Relaxed structures from a DFT study of Cd on Al's site in Al2O3 (R-3c)

They can include metastable forms and reference structures, such as a clean host or a free molecule. Learned potentials proposed many of the starting structures, and made any amorphous part.

A periodic cell (Al75CdO114, net moment 1 μB), relaxed in r2SCAN:
190
Lattice="4.7594 10.9914 -4.332 7.1392 -9.6175 -4.332 -11.8986 -1.3739 -4.332" pbc="T T T"
O -0.744 -1.497 -11.911
O 1.575 0.068 -11.924
O -0.927 1.379 -11.909
Al -0.031 -0.012 -11.069
Al -0.003 -2.745 -10.591
Al 2.362 1.335 -10.566
Al -2.383 1.38 -10.586
O -1.661 -5.371 -9.756
O 0.928 -4.104 -9.753
O -1.657 -2.851 -9.757
O -4.03 -1.261 -9.756
O -4.03 1.264 -9.758
O 5.482 1.267 -9.774
O 3.114 2.86 -9.775
O -3.834 4.119 -9.756
O -3.843 -4.116 -9.747
O 3.11 -2.866 -9.742
O 0.718 -1.267 -9.737
O 5.487 -1.275 -9.747
O -1.464 0.003 -9.748
O 3.289 -0.028 -9.699
O 0.72 1.261 -9.741
O -1.648 2.86 -9.744
O 0.913 4.128 -9.745
O -1.655 5.384 -9.745
Al -4.76 -5.488 -8.901
Al -0.002 -5.463 -8.924
Al -2.383 -1.371 -8.908
Al 2.369 -1.39 -8.891
Al 7.135 -1.38 -8.901
Al -4.76 2.748 -8.92
Al -0.001 2.75 -8.901
Al 4.758 2.75 -8.914
Al -2.386 6.864 -8.903
Al -4.757 -8.239 -8.419
Al -2.379 -4.112 -8.418
Al 2.384 -4.125 -8.426
Al -4.759 -0.001 -8.43
Al 0 0.004 -8.42
Al 4.744 -0.006 -8.413
Al 9.515 -0.003 -8.421
Al -2.378 4.118 -8.423
Al 2.381 4.136 -8.414
Al -4.768 8.229 -8.42
O -3.102 -8.358 -7.586
O -5.49 -6.757 -7.578
O -3.329 -5.473 -7.574
O 1.457 -5.499 -7.59
O -5.5 -4.229 -7.579
O -0.723 -4.152 -7.594
O 4.034 -4.234 -7.579
O -3.109 -2.631 -7.585
O 1.659 -2.636 -7.576
O 6.408 -2.638 -7.582
O -5.674 -1.395 -7.615
O -0.925 -1.356 -7.578
O 3.839 -1.38 -7.567
O 8.59 -1.374 -7.583
O -3.111 -0.109 -7.585
O 1.645 -0.113 -7.571
O 6.404 -0.11 -7.59
O -5.477 1.494 -7.613
O -0.726 1.489 -7.58
O 4.028 1.489 -7.588
O 8.792 1.482 -7.58
O -3.293 2.747 -7.587
O 6.215 2.745 -7.591
O 1.463 2.751 -7.588
O -5.47 4.027 -7.618
O -0.726 4.011 -7.58
O 4.033 4.011 -7.589
O 8.793 4.014 -7.573
O -7.87 5.602 -7.585
O -3.106 5.592 -7.579
O 1.644 5.609 -7.568
O -5.688 6.863 -7.584
O -0.923 6.866 -7.578
O -3.117 8.09 -7.574
O -1.072 -9.855 -7.53
O -0.847 -6.515 -7.537
Al -7.14 -6.868 -6.738
Al -2.428 -6.847 -6.717
Al 2.422 -6.82 -6.708
Al -4.757 -2.748 -6.746
Al 0.006 -2.718 -6.739
Al 4.76 -2.749 -6.737
Al 9.517 -2.738 -6.74
Al -7.116 1.378 -6.742
Al -2.376 1.373 -6.742
Al 2.378 1.374 -6.742
Al 7.139 1.373 -6.745
Al -4.762 5.496 -6.745
Al -0.002 5.495 -6.737
Al 4.758 5.498 -6.743
Al -2.381 9.556 -6.719
Al -4.774 -5.483 -6.254
Al 4.781 -5.488 -6.254
Al -7.142 -1.393 -6.28
Al -2.373 -1.374 -6.261
Al 2.387 -1.373 -6.251
Al 7.136 -1.373 -6.255
Al 0.002 2.749 -6.255
Al 4.759 2.748 -6.263
Al -9.535 2.774 -6.279
Al -4.742 2.76 -6.282
Al -2.385 6.847 -6.256
Al 2.376 6.864 -6.253
Al 7.138 6.866 -6.256
Al 2.41 -9.628 -6.233
Al -0.025 -5.454 -6.245
O -6.319 0.06 -5.539
O -8.678 1.321 -5.503
O -6.408 2.741 -5.542
O 3.129 -8.13 -5.381
O 0.919 -6.871 -5.445
O 5.687 -6.867 -5.41
O -1.668 -5.584 -5.372
O 3.12 -5.6 -5.412
O 7.867 -5.601 -5.414
O -8.794 -4.021 -5.414
O -4.037 -4.008 -5.411
O 0.732 -4.001 -5.41
O 5.492 -4.007 -5.412
O -6.221 -2.755 -5.417
O 3.302 -2.75 -5.411
O -1.456 -2.738 -5.406
O -8.797 -1.504 -5.425
O -4.016 -1.501 -5.422
O 0.734 -1.481 -5.414
O 5.486 -1.487 -5.421
O -1.644 0.114 -5.42
O 3.111 0.112 -5.419
O -3.825 1.378 -5.424
O 0.924 1.377 -5.416
O 5.682 1.374 -5.429
O -1.644 2.639 -5.413
O 3.108 2.636 -5.425
O -4.021 4.235 -5.418
O 0.732 4.231 -5.414
O 5.487 4.233 -5.428
O -1.454 5.49 -5.412
O 3.301 5.495 -5.421
O 0.726 6.757 -5.411
O 5.485 6.756 -5.423
O 3.105 8.35 -5.415
O 0.924 9.608 -5.412
Al 4.773 -8.244 -4.563
Al -2.389 -4.105 -4.562
Al 2.381 -4.119 -4.568
Al -9.556 -0.051 -4.561
Al -4.728 -0.02 -4.606
Al 0.004 0.003 -4.575
Al 4.763 0.002 -4.585
Al -2.375 4.12 -4.572
Al 2.387 4.12 -4.585
Al 4.755 8.237 -4.576
Al 2.387 -6.877 -4.08
Al -4.768 -2.751 -4.093
Al 0.001 -2.748 -4.089
Al 4.756 -2.747 -4.091
Al -2.371 1.376 -4.092
Al 2.386 1.371 -4.093
Al 0.002 5.496 -4.09
Al 4.761 5.492 -4.093
Cd -7.148 1.369 -3.923
O 1.649 -5.389 -3.257
O 1.651 -2.863 -3.251
O -5.496 -1.254 -3.26
O 4.025 -1.266 -3.254
O -3.259 -0.027 -3.261
O 1.459 0 -3.252
O 4.036 1.26 -3.267
O 1.644 2.858 -3.256
O 3.827 4.118 -3.268
O 1.649 5.39 -3.252
O -0.923 -4.115 -3.242
O 3.837 -4.123 -3.25
O -3.116 -2.861 -3.245
O -0.722 -1.265 -3.248
O -5.246 1.255 -3.206
O -0.725 1.262 -3.25
O -3.082 2.87 -3.241
O -0.911 4.125 -3.245
Al -2.364 -1.39 -2.405
Al 2.375 -1.379 -2.408
Al 0 2.743 -2.404
Al -0.003 -0.007 -1.927
O 0.915 -1.386 -1.093
O -1.649 -0.117 -1.079
O 0.714 1.478 -1.083

A periodic cell (Al75CdO114, charge -1), relaxed in r2SCAN:
190
Lattice="4.7594 10.9914 -4.332 7.1392 -9.6175 -4.332 -11.8986 -1.3739 -4.332" pbc="T T T"
O -0.748 -1.502 -11.908
O 1.557 0.067 -11.924
O -0.929 1.381 -11.907
Al -0.035 -0.014 -11.072
Al -0.006 -2.749 -10.587
Al 2.354 1.325 -10.587
Al -2.387 1.381 -10.584
O -1.668 -5.365 -9.761
O 0.924 -4.108 -9.75
O -1.662 -2.847 -9.756
O -4.032 -1.259 -9.756
O -4.033 1.265 -9.754
O 5.487 1.267 -9.778
O 3.113 2.857 -9.778
O -3.835 4.118 -9.756
O -3.848 -4.113 -9.747
O 3.107 -2.867 -9.743
O 0.714 -1.269 -9.733
O 5.485 -1.276 -9.747
O -1.467 0.005 -9.747
O 3.287 -0.03 -9.696
O 0.718 1.26 -9.741
O -1.648 2.861 -9.744
O 0.912 4.13 -9.747
O -1.655 5.384 -9.746
Al -4.758 -5.488 -8.904
Al -0.008 -5.489 -8.927
Al -2.388 -1.369 -8.905
Al 2.368 -1.391 -8.891
Al 7.136 -1.375 -8.903
Al -4.765 2.747 -8.909
Al 4.759 2.748 -8.92
Al 0 2.751 -8.903
Al -2.387 6.867 -8.904
Al -4.752 -8.241 -8.426
Al -2.371 -4.112 -8.417
Al 2.378 -4.13 -8.426
Al -4.77 0.007 -8.419
Al -0.001 0.006 -8.421
Al 4.744 -0.004 -8.421
Al 9.513 -0.004 -8.421
Al -2.381 4.117 -8.424
Al 2.384 4.136 -8.421
Al -4.773 8.246 -8.417
Cd -0.001 -8.244 -8.127
O -3.107 -8.353 -7.585
O -5.492 -6.758 -7.58
O -3.337 -5.466 -7.573
O 1.458 -5.499 -7.585
O -5.503 -4.228 -7.578
O 4.032 -4.231 -7.58
O -0.721 -4.131 -7.592
O -3.109 -2.629 -7.583
O 1.66 -2.634 -7.575
O 6.407 -2.636 -7.584
O -5.673 -1.401 -7.622
O 3.84 -1.38 -7.568
O 8.589 -1.377 -7.583
O -0.927 -1.349 -7.576
O -3.113 -0.107 -7.585
O 1.644 -0.113 -7.572
O 6.404 -0.109 -7.591
O -5.486 1.497 -7.602
O -0.728 1.492 -7.583
O 4.029 1.488 -7.59
O 8.793 1.48 -7.572
O -3.294 2.749 -7.587
O 6.215 2.745 -7.59
O 1.463 2.751 -7.591
O -5.47 4.031 -7.622
O -0.728 4.013 -7.584
O 4.033 4.01 -7.59
O 8.793 4.016 -7.568
O -7.871 5.601 -7.585
O -3.107 5.591 -7.578
O 1.644 5.607 -7.568
O -5.688 6.865 -7.583
O -0.922 6.867 -7.58
O -3.117 8.086 -7.573
O -1.091 -9.879 -7.536
O -0.871 -6.482 -7.536
Al -7.139 -6.868 -6.738
Al -2.428 -6.842 -6.725
Al 2.427 -6.842 -6.725
Al -4.76 -2.743 -6.745
Al 0.005 -2.711 -6.74
Al 4.76 -2.749 -6.738
Al 9.515 -2.748 -6.738
Al -7.14 1.374 -6.666
Al -2.378 1.377 -6.738
Al 2.379 1.374 -6.741
Al 7.139 1.373 -6.741
Al -4.764 5.493 -6.745
Al -0.002 5.495 -6.738
Al 4.76 5.496 -6.741
Al -2.38 9.562 -6.725
Al 2.434 -9.615 -6.255
Al -4.775 -5.48 -6.257
Al 4.781 -5.491 -6.257
Al -0.03 -5.45 -6.255
Al -7.135 -1.378 -6.273
Al -2.378 -1.369 -6.255
Al 2.389 -1.372 -6.252
Al 7.136 -1.372 -6.256
Al -9.525 2.745 -6.273
Al 0.003 2.749 -6.256
Al 4.759 2.748 -6.263
Al -4.759 2.754 -6.273
Al -2.387 6.848 -6.257
Al 2.376 6.86 -6.252
Al 7.138 6.866 -6.256
O -6.328 0.054 -5.525
O -8.688 1.331 -5.525
O -6.403 2.736 -5.525
O 3.142 -8.13 -5.364
O 0.918 -6.873 -5.446
O 5.687 -6.867 -5.411
O -1.67 -5.58 -5.364
O 3.121 -5.603 -5.415
O 7.862 -5.599 -5.418
O -8.793 -4.023 -5.415
O -4.037 -4.006 -5.411
O 0.732 -4 -5.409
O 5.49 -4.007 -5.414
O -6.222 -2.757 -5.418
O 3.301 -2.752 -5.412
O -1.457 -2.733 -5.401
O -8.799 -1.51 -5.429
O -4.021 -1.495 -5.418
O 0.737 -1.481 -5.415
O 5.483 -1.487 -5.424
O -1.635 0.114 -5.424
O 3.112 0.111 -5.422
O -3.813 1.378 -5.429
O 0.925 1.373 -5.424
O 5.682 1.374 -5.43
O -1.639 2.64 -5.415
O 3.108 2.636 -5.43
O -4.021 4.234 -5.418
O 0.73 4.238 -5.424
O 5.487 4.233 -5.43
O -1.457 5.492 -5.414
O 3.299 5.492 -5.422
O 0.725 6.76 -5.412
O 5.485 6.755 -5.424
O 3.108 8.345 -5.415
O 0.929 9.609 -5.409
Al 4.779 -8.245 -4.559
Al -2.389 -4.104 -4.559
Al 2.382 -4.124 -4.571
Al -9.521 -0.01 -4.595
Al -4.75 0.003 -4.595
Al 0.008 0.004 -4.573
Al 4.762 0.005 -4.577
Al -2.375 4.117 -4.572
Al 2.382 4.117 -4.577
Al 4.758 8.234 -4.573
Al 2.39 -6.881 -4.089
Al 0.005 -2.751 -4.089
Al -4.766 -2.743 -4.094
Al 4.755 -2.746 -4.092
Al -2.376 1.361 -4.085
Al 2.39 1.379 -4.087
Al 0.003 5.497 -4.092
Al 4.758 5.484 -4.087
O 1.651 -5.391 -3.259
O 3.838 -4.125 -3.252
O 1.656 -2.864 -3.251
O -5.492 -1.262 -3.253
O 4.027 -1.27 -3.255
O -3.218 -0.059 -3.26
O 1.463 0.001 -3.253
O -0.723 1.259 -3.251
O 4.039 1.254 -3.27
O 1.622 2.865 -3.29
O 3.826 4.118 -3.27
O 1.645 5.391 -3.255
O -0.92 -4.116 -3.24
O -3.112 -2.869 -3.243
O -0.706 -1.271 -3.245
O -5.179 1.247 -3.204
O -3.066 2.875 -3.241
O -0.91 4.131 -3.246
Al -2.35 -1.397 -2.408
Al 2.381 -1.377 -2.406
Al 0.004 2.745 -2.413
Al 0.003 -0.005 -1.923
O 0.916 -1.389 -1.093
O -1.639 -0.121 -1.069
O 0.715 1.481 -1.087

A periodic cell (Al75CdO114, net moment 1 μB), relaxed in HSEsol:
190
Lattice="4.73 10.9236 -4.3021 7.0951 -9.5581 -4.3021 -11.8251 -1.3654 -4.3021" pbc="T T T"
O -0.737 -1.489 -11.829
O 1.572 0.07 -11.839
O -0.922 1.37 -11.827
Al -0.029 -0.012 -10.991
Al -0.003 -2.728 -10.518
Al 2.347 1.33 -10.492
Al -2.368 1.371 -10.515
O -1.652 -5.337 -9.689
O -3.817 -4.091 -9.68
O 0.924 -4.079 -9.684
O -1.648 -2.835 -9.689
O 3.09 -2.849 -9.675
O -4.005 -1.251 -9.689
O 0.714 -1.257 -9.67
O 5.453 -1.266 -9.678
O -1.453 0.004 -9.68
O -4.006 1.254 -9.692
O 0.715 1.252 -9.674
O 5.449 1.256 -9.705
O -1.639 2.844 -9.678
O 3.094 2.844 -9.705
O -3.809 4.093 -9.689
O 0.909 4.102 -9.677
O -1.645 5.349 -9.677
O 3.272 -0.026 -9.636
Al -0.006 -5.426 -8.855
Al -4.729 2.731 -8.859
Al 4.729 2.733 -8.852
Al -4.73 -5.454 -8.839
Al -2.368 -1.363 -8.846
Al 2.355 -1.381 -8.83
Al 7.092 -1.372 -8.838
Al -0.002 2.733 -8.839
Al -2.37 6.822 -8.841
Al -4.728 -8.188 -8.361
Al -2.364 -4.087 -8.36
Al 2.369 -4.099 -8.368
Al -4.729 -0.003 -8.374
Al 0 0.004 -8.362
Al 4.717 -0.005 -8.356
Al 9.457 -0.003 -8.365
Al -2.363 4.093 -8.366
Al 2.366 4.109 -8.358
Al -4.737 8.176 -8.362
O -5.641 -1.39 -7.566
O -5.44 1.487 -7.562
O -5.436 3.999 -7.562
O -1.057 -9.783 -7.482
O -3.081 -8.309 -7.532
O -5.455 -6.714 -7.526
O -0.84 -6.48 -7.487
O 1.446 -5.464 -7.537
O -3.309 -5.439 -7.521
O -5.466 -4.205 -7.527
O 4.01 -4.21 -7.526
O -0.717 -4.127 -7.541
O -3.089 -2.613 -7.532
O 1.65 -2.618 -7.523
O 6.37 -2.621 -7.529
O 3.814 -1.371 -7.516
O 8.536 -1.366 -7.531
O -0.921 -1.347 -7.525
O -3.091 -0.11 -7.532
O 1.636 -0.113 -7.52
O 6.367 -0.11 -7.537
O -0.721 1.482 -7.527
O 4.004 1.481 -7.535
O 8.739 1.475 -7.529
O -3.273 2.73 -7.535
O 1.452 2.733 -7.534
O 6.175 2.729 -7.539
O -0.722 3.985 -7.527
O 4.009 3.985 -7.536
O 8.739 3.988 -7.523
O -7.82 5.569 -7.531
O -3.087 5.56 -7.526
O 1.635 5.575 -7.515
O -5.654 6.821 -7.531
O -0.918 6.824 -7.526
O -3.096 8.041 -7.521
Al -7.096 -6.826 -6.692
Al -2.41 -6.803 -6.671
Al 2.402 -6.779 -6.661
Al -4.728 -2.731 -6.699
Al 0.006 -2.7 -6.691
Al 4.731 -2.732 -6.69
Al 9.458 -2.72 -6.693
Al -7.066 1.364 -6.704
Al -2.361 1.364 -6.694
Al 2.364 1.366 -6.695
Al 7.096 1.365 -6.698
Al -4.732 5.462 -6.696
Al -0.001 5.461 -6.69
Al 4.729 5.464 -6.695
Al -2.363 9.498 -6.67
Al 2.395 -9.57 -6.194
Al 4.75 -5.455 -6.212
Al -4.744 -5.45 -6.212
Al -0.026 -5.42 -6.204
Al -7.095 -1.384 -6.239
Al -2.359 -1.365 -6.219
Al 2.372 -1.365 -6.209
Al 7.092 -1.365 -6.213
Al -4.712 2.743 -6.239
Al 0.001 2.732 -6.212
Al 4.73 2.731 -6.221
Al -9.476 2.761 -6.237
Al -2.369 6.805 -6.213
Al 2.361 6.822 -6.21
Al 7.094 6.824 -6.213
O -6.278 0.061 -5.507
O -8.617 1.309 -5.456
O -6.373 2.719 -5.5
O 0.914 -6.827 -5.404
O 5.653 -6.824 -5.373
O 3.1 -5.566 -5.373
O 7.819 -5.569 -5.376
O -8.739 -3.994 -5.377
O -4.012 -3.983 -5.373
O 0.727 -3.975 -5.373
O 5.457 -3.982 -5.375
O -6.181 -2.739 -5.381
O -1.446 -2.721 -5.369
O 3.283 -2.733 -5.374
O -8.742 -1.495 -5.387
O -3.992 -1.494 -5.384
O 0.728 -1.472 -5.376
O 5.451 -1.48 -5.385
O -1.636 0.114 -5.382
O 3.091 0.113 -5.382
O -3.802 1.371 -5.386
O 0.92 1.369 -5.377
O 5.648 1.365 -5.392
O -1.636 2.621 -5.375
O 3.088 2.618 -5.386
O -3.998 4.21 -5.38
O 0.726 4.206 -5.376
O 5.452 4.208 -5.389
O -1.444 5.456 -5.375
O 3.283 5.46 -5.382
O 0.721 6.714 -5.373
O 5.451 6.713 -5.384
O 3.086 8.3 -5.378
O 0.92 9.548 -5.375
O 3.106 -8.078 -5.35
O -1.659 -5.552 -5.336
Al -4.702 -0.021 -4.575
Al 4.734 0.001 -4.553
Al 2.371 4.094 -4.552
Al 4.742 -8.193 -4.533
Al -2.374 -4.08 -4.529
Al 2.366 -4.093 -4.536
Al -9.502 -0.057 -4.524
Al 0.003 0.003 -4.542
Al -2.361 4.094 -4.539
Al 4.726 8.186 -4.543
Al 2.371 -6.833 -4.054
Al -4.738 -2.734 -4.066
Al 0 -2.731 -4.062
Al 4.726 -2.73 -4.064
Al -2.359 1.366 -4.063
Al 2.37 1.363 -4.065
Al 0.002 5.462 -4.063
Al 4.733 5.458 -4.064
Cd -7.107 1.361 -3.917
O 1.64 -5.353 -3.234
O -0.919 -4.089 -3.219
O 3.812 -4.097 -3.227
O -3.096 -2.845 -3.222
O 1.642 -2.846 -3.227
O -0.717 -1.255 -3.226
O 4 -1.257 -3.232
O -5.462 -1.246 -3.237
O -3.247 -0.025 -3.236
O 1.448 0 -3.228
O -5.236 1.247 -3.188
O -0.721 1.253 -3.227
O 4.011 1.251 -3.244
O 1.639 2.842 -3.228
O -3.066 2.852 -3.218
O -0.907 4.099 -3.222
O 3.804 4.09 -3.242
O 1.641 5.356 -3.231
Al -2.351 -1.38 -2.39
Al 2.361 -1.37 -2.391
Al 0 2.726 -2.387
Al -0.003 -0.007 -1.915
O 0.912 -1.377 -1.084
O -1.64 -0.117 -1.072
O 0.71 1.47 -1.075

A periodic cell (Al75CdO114, charge -1), relaxed in HSEsol:
190
Lattice="4.73 10.9236 -4.3021 7.0951 -9.5581 -4.3021 -11.8251 -1.3654 -4.3021" pbc="T T T"
O -0.742 -1.494 -11.826
O 1.549 0.07 -11.843
O -0.925 1.373 -11.824
Al -0.035 -0.014 -10.994
Al -0.006 -2.732 -10.515
Al 2.339 1.317 -10.515
Al -2.372 1.373 -10.512
O -1.658 -5.331 -9.694
O -3.822 -4.088 -9.679
O 0.921 -4.082 -9.683
O -1.652 -2.831 -9.689
O 3.088 -2.85 -9.675
O -4.008 -1.25 -9.688
O 0.71 -1.26 -9.666
O 5.451 -1.267 -9.678
O -1.456 0.005 -9.679
O -4.009 1.256 -9.686
O 0.712 1.251 -9.674
O 5.453 1.257 -9.71
O -1.639 2.845 -9.677
O 3.092 2.841 -9.71
O -3.81 4.092 -9.689
O 0.907 4.105 -9.678
O -1.646 5.35 -9.678
O 3.268 -0.029 -9.631
Al -0.008 -5.454 -8.864
Al 4.73 2.731 -8.857
Al -4.729 -5.455 -8.841
Al -2.373 -1.361 -8.842
Al 2.354 -1.382 -8.83
Al 7.092 -1.367 -8.84
Al -4.735 2.73 -8.847
Al -0.001 2.733 -8.84
Al -2.372 6.825 -8.841
Al -4.723 -8.191 -8.368
Al -2.357 -4.088 -8.36
Al 2.363 -4.104 -8.368
Al -4.741 0.006 -8.361
Al -0.001 0.006 -8.364
Al 4.716 -0.003 -8.363
Al 9.455 -0.004 -8.364
Al -2.366 4.092 -8.366
Al 2.368 4.109 -8.363
Al -4.742 8.196 -8.36
Cd 0 -8.193 -8.075
O -5.639 -1.394 -7.57
O -5.453 1.489 -7.55
O -5.434 4.006 -7.57
O -1.082 -9.814 -7.487
O -3.087 -8.303 -7.531
O -5.457 -6.715 -7.527
O -0.864 -6.446 -7.487
O 1.447 -5.465 -7.531
O -3.318 -5.433 -7.521
O -5.468 -4.203 -7.526
O 4.008 -4.207 -7.527
O -0.714 -4.109 -7.541
O -3.089 -2.612 -7.53
O 1.651 -2.617 -7.522
O 6.368 -2.619 -7.531
O 3.815 -1.371 -7.516
O 8.535 -1.368 -7.53
O -0.923 -1.342 -7.524
O -3.094 -0.108 -7.532
O 1.635 -0.114 -7.52
O 6.366 -0.109 -7.538
O -0.723 1.484 -7.531
O 4.005 1.48 -7.537
O 8.74 1.473 -7.52
O -3.275 2.731 -7.535
O 1.452 2.734 -7.538
O 6.175 2.728 -7.537
O -0.723 3.986 -7.531
O 4.009 3.984 -7.537
O 8.739 3.99 -7.516
O -7.821 5.568 -7.532
O -3.087 5.559 -7.526
O 1.635 5.573 -7.516
O -5.654 6.824 -7.53
O -0.917 6.824 -7.527
O -3.097 8.036 -7.521
Al -7.095 -6.826 -6.691
Al -2.413 -6.8 -6.678
Al 2.412 -6.8 -6.678
Al -4.73 -2.727 -6.697
Al 0.005 -2.694 -6.692
Al 4.731 -2.732 -6.691
Al 9.456 -2.731 -6.69
Al -2.364 1.368 -6.69
Al 2.364 1.365 -6.693
Al 7.095 1.365 -6.693
Al -4.734 5.46 -6.697
Al -0.002 5.461 -6.691
Al 4.73 5.462 -6.693
Al -2.365 9.503 -6.678
Al -7.096 1.365 -6.62
Al 2.419 -9.556 -6.213
Al 4.75 -5.457 -6.214
Al -4.745 -5.446 -6.214
Al -0.029 -5.416 -6.213
Al -7.09 -1.369 -6.231
Al -2.364 -1.36 -6.213
Al 2.374 -1.364 -6.21
Al 7.092 -1.363 -6.213
Al -9.466 2.728 -6.231
Al -4.73 2.737 -6.231
Al 0.003 2.732 -6.213
Al 4.73 2.731 -6.22
Al -2.371 6.806 -6.214
Al 2.361 6.818 -6.21
Al 7.094 6.823 -6.213
O -6.288 0.056 -5.487
O -8.633 1.32 -5.487
O -6.366 2.719 -5.487
O 0.914 -6.83 -5.408
O 5.653 -6.824 -5.373
O 3.101 -5.569 -5.376
O 7.812 -5.566 -5.381
O -8.74 -3.997 -5.377
O -4.012 -3.981 -5.373
O 0.727 -3.974 -5.372
O 5.456 -3.981 -5.376
O -6.182 -2.74 -5.381
O -1.446 -2.716 -5.364
O 3.282 -2.735 -5.375
O -8.745 -1.501 -5.392
O -3.996 -1.488 -5.381
O 0.732 -1.473 -5.377
O 5.448 -1.479 -5.387
O -1.626 0.115 -5.387
O 3.092 0.112 -5.384
O -3.788 1.37 -5.392
O 0.921 1.364 -5.386
O 5.648 1.365 -5.393
O -1.63 2.622 -5.377
O 3.088 2.618 -5.393
O -3.997 4.209 -5.381
O 0.725 4.213 -5.387
O 5.453 4.209 -5.393
O -1.446 5.458 -5.376
O 3.281 5.458 -5.384
O 0.72 6.717 -5.375
O 5.451 6.712 -5.386
O 3.088 8.295 -5.377
O 0.925 9.549 -5.372
O 3.12 -8.078 -5.329
O -1.66 -5.548 -5.329
Al -9.463 -0.011 -4.562
Al -4.72 0.003 -4.562
Al 4.749 -8.194 -4.527
Al -2.374 -4.079 -4.527
Al 2.367 -4.098 -4.538
Al 0.007 0.004 -4.54
Al 4.732 0.004 -4.545
Al -2.36 4.091 -4.539
Al 2.367 4.092 -4.545
Al 4.73 8.184 -4.54
Al 2.374 -6.837 -4.061
Al -4.736 -2.726 -4.066
Al 0.005 -2.733 -4.062
Al 4.726 -2.728 -4.064
Al -2.363 1.353 -4.058
Al 2.375 1.371 -4.059
Al 4.729 5.45 -4.059
Al 0.004 5.463 -4.064
O 1.612 2.849 -3.267
O 1.641 -5.356 -3.236
O -0.916 -4.091 -3.218
O 3.813 -4.099 -3.229
O -3.092 -2.853 -3.22
O 1.646 -2.848 -3.228
O -5.457 -1.253 -3.229
O -0.701 -1.262 -3.222
O 4.002 -1.261 -3.233
O -3.202 -0.059 -3.239
O 1.453 0.001 -3.23
O -5.15 1.239 -3.185
O -0.718 1.25 -3.228
O 4.015 1.246 -3.248
O -3.047 2.858 -3.219
O -0.906 4.106 -3.224
O 3.801 4.092 -3.248
O 1.636 5.356 -3.233
Al -2.336 -1.389 -2.39
Al 2.366 -1.369 -2.388
Al 0.003 2.728 -2.395
Al 0.003 -0.005 -1.91
O 0.912 -1.381 -1.085
O -1.63 -0.121 -1.062
O 0.709 1.473 -1.079
